Relaxed point defects in Sr3Au4Ga4 (Immm)

Each is one defect in a periodic cell, named by the atoms that it adds and removes. Nearby atoms may have rearranged, and its site needn't be the most stable one. Unless it was free, the lattice is the bulk crystal's, which may come from another functional.

One Sr vacancy (Au20Ga20Sr14), relaxed in r2SCAN:
54
Lattice="4.5482 9.0292 0 -9.0963 4.5146 0 2.2741 2.2573 12.7676" pbc="T T T"
Ga -6.887 6.764 1.245
Ga 2.295 6.769 1.248
Ga -2.267 2.282 1.252
Ga -2.297 6.764 1.256
Ga -2.326 11.24 1.25
Au -0.029 2.338 2.507
Au -4.592 6.729 2.473
Au -0.005 6.794 2.483
Au -4.564 11.185 2.506
Au -0.023 11.277 2.472
Sr -6.876 4.491 3.756
Sr -2.29 4.509 3.799
Sr 2.248 4.501 3.793
Sr -2.307 9 3.799
Sr 2.279 9.021 3.762
Ga -0.011 2.238 5.081
Ga -4.576 6.745 5.054
Ga -0.011 6.76 5.071
Ga -4.566 11.27 5.082
Ga -0.009 11.269 5.057
Au -4.587 4.495 6.307
Au -0.042 4.502 6.317
Au -4.582 9.001 6.307
Au -0.024 9.019 6.313
Au 4.507 9.015 6.315
Au -6.833 6.746 6.439
Au -2.3 6.741 6.442
Au 2.258 6.759 6.448
Au -2.282 11.259 6.438
Au 2.262 11.265 6.448
Ga -2.315 4.491 7.698
Ga 2.243 4.491 7.673
Ga -2.313 9 7.684
Ga 2.251 9.015 7.701
Ga -2.315 13.523 7.673
Sr -4.602 6.739 8.992
Sr -0.017 6.76 8.956
Sr -4.573 11.259 8.961
Sr -0.036 11.251 8.955
Sr 4.55 11.269 8.998
Au 2.24 4.575 10.249
Au -2.296 13.422 10.247
Au -2.302 4.483 10.283
Au -2.319 8.967 10.272
Au 2.267 9.031 10.282
Ga 0.002 4.518 11.504
Ga -4.619 8.993 11.506
Ga -0.028 8.997 11.499
Ga 4.562 8.997 11.509
Ga -0.058 13.477 11.503
Sr -2.323 6.749 12.759
Sr 2.246 6.757 12.761
Sr -2.298 11.26 12.761
Sr 2.273 11.267 12.763
